Relaxed surfaces of CaCs2Cl4 (I4/mmm)

Miller indices refer to the conventional cell with roughly a = 5.3 Å, c = 17.2 Å. A slab's termination, or an adsorbate's site, needn't be the most stable one. Unless it was free, the lattice is the bulk crystal's, which may come from another functional.

A (001) slab (2 Ca, 8 Cl and 4 Cs atoms), relaxed in r2SCAN:
14
Lattice="5.3791 0 0 0 5.3791 0 0 0 30.4947" pbc="T T F"
Cl 0 0 8.195
Cs 2.69 2.69 8.461
Ca 0 0 10.894
Cl 2.69 0 10.908
Cl 0 2.69 10.908
Cs 2.69 2.69 13.41
Cl 0 0 13.633
Cl 2.69 2.69 16.862
Cs 0 0 17.085
Cl 2.69 0 19.586
Cl 0 2.69 19.586
Ca 2.69 2.69 19.6
Cs 0 0 22.034
Cl 2.69 2.69 22.299

A (100) slab (4 Ca, 16 Cl and 8 Cs atoms), relaxed in r2SCAN:
28
Lattice="5.3791 0 0 0 17.324 0 0 0 24.4486" pbc="T T F"
Cl 2.69 8.662 7.963
Cl 2.69 0 8.152
Ca 0 0 8.4
Cs 0 6.109 8.402
Cs 0 11.215 8.402
Cl 0 2.693 8.518
Cl 0 14.631 8.518
Cl 2.69 5.928 10.73
Ca 2.69 8.662 10.66
Cl 2.69 11.396 10.73
Cl 0 8.662 10.808
Cs 2.69 2.448 10.884
Cs 2.69 14.876 10.884
Cl 0 0 11.066
Cl 2.69 8.662 13.383
Cl 2.69 0 13.641
Cs 0 6.214 13.565
Cs 0 11.11 13.565
Cl 0 2.734 13.719
Cl 0 14.59 13.719
Ca 0 0 13.788
Cl 2.69 5.969 15.931
Cl 2.69 11.355 15.931
Cs 2.69 2.553 16.047
Ca 2.69 8.662 16.049
Cs 2.69 14.771 16.047
Cl 0 8.662 16.297
Cl 0 0 16.486

A (110) slab (4 Ca, 16 Cl and 8 Cs atoms), relaxed in r2SCAN:
28
Lattice="7.6071 0 0 -3.8036 8.662 0 0 0 31.5943" pbc="T T F"
Cl 5.362 0 8.476
Ca 7.423 0 10.075
Cs 3.931 2.565 10.249
Cl 0.149 2.668 10.212
Cl 3.953 5.994 10.212
Cs 0.127 6.097 10.249
Cl 2.01 0 11.792
Cl 5.807 0 12.182
Ca 3.735 0 13.883
Cs 0.015 2.484 13.911
Cl 3.766 2.727 13.909
Cl -0.038 5.935 13.909
Cs 3.819 6.178 13.911
Cl 1.783 0 15.727
Cl 5.587 0 15.867
Ca 7.538 0 17.711
Cs 3.819 2.484 17.684
Cl -0.038 2.727 17.685
Cl 3.766 5.935 17.685
Cs 0.015 6.178 17.684
Cl 2.004 0 19.413
Cl 5.813 0 19.802
Cs 0.127 2.565 21.345
Cs 3.931 6.097 21.345
Cl 3.953 2.668 21.383
Cl 0.149 5.994 21.383
Ca 3.62 0 21.519
Cl 1.558 0 23.118

A (116) slab (5 Ca, 20 Cl and 10 Cs atoms), relaxed in r2SCAN:
35
Lattice="7.6071 0 0 0 14.326 0 0 0 29.9222" pbc="T T F"
Cl 7.487 8.638 8.372
Cs 3.637 8.597 8.497
Cl 2.3 11.631 9.352
Ca 0.183 10.416 10.336
Cl 3.825 5.752 10.568
Cs 7.571 5.89 10.746
Cl 5.578 9.084 11.403
Cl 1.762 8.786 11.701
Cs 3.677 11.787 12.492
Cl 7.456 11.989 12.503
Ca 3.851 7.442 12.69
Cl 0.003 2.851 12.757
Cs 3.839 2.985 12.946
Cl 5.764 5.974 13.845
Cl 1.995 5.92 13.894
Cs 7.575 8.908 14.81
Cl 3.836 9.067 14.9
Ca 0.053 4.416 14.961
Cl 3.836 14.09 15.022
Cs 7.575 14.249 15.113
Cl 1.995 2.912 16.028
Cl 5.764 2.857 16.077
Cs 3.839 5.846 16.976
Ca 3.851 1.389 17.232
Cl 0.003 5.98 17.165
Cl 7.456 11.168 17.419
Cs 3.677 11.37 17.43
Cl 1.762 0.045 18.221
Cl 5.578 14.074 18.519
Cs 7.571 2.941 19.177
Cl 3.825 3.079 19.354
Ca 0.183 12.742 19.586
Cl 2.3 11.526 20.57
Cs 3.637 0.235 21.425
Cl 7.487 0.193 21.551
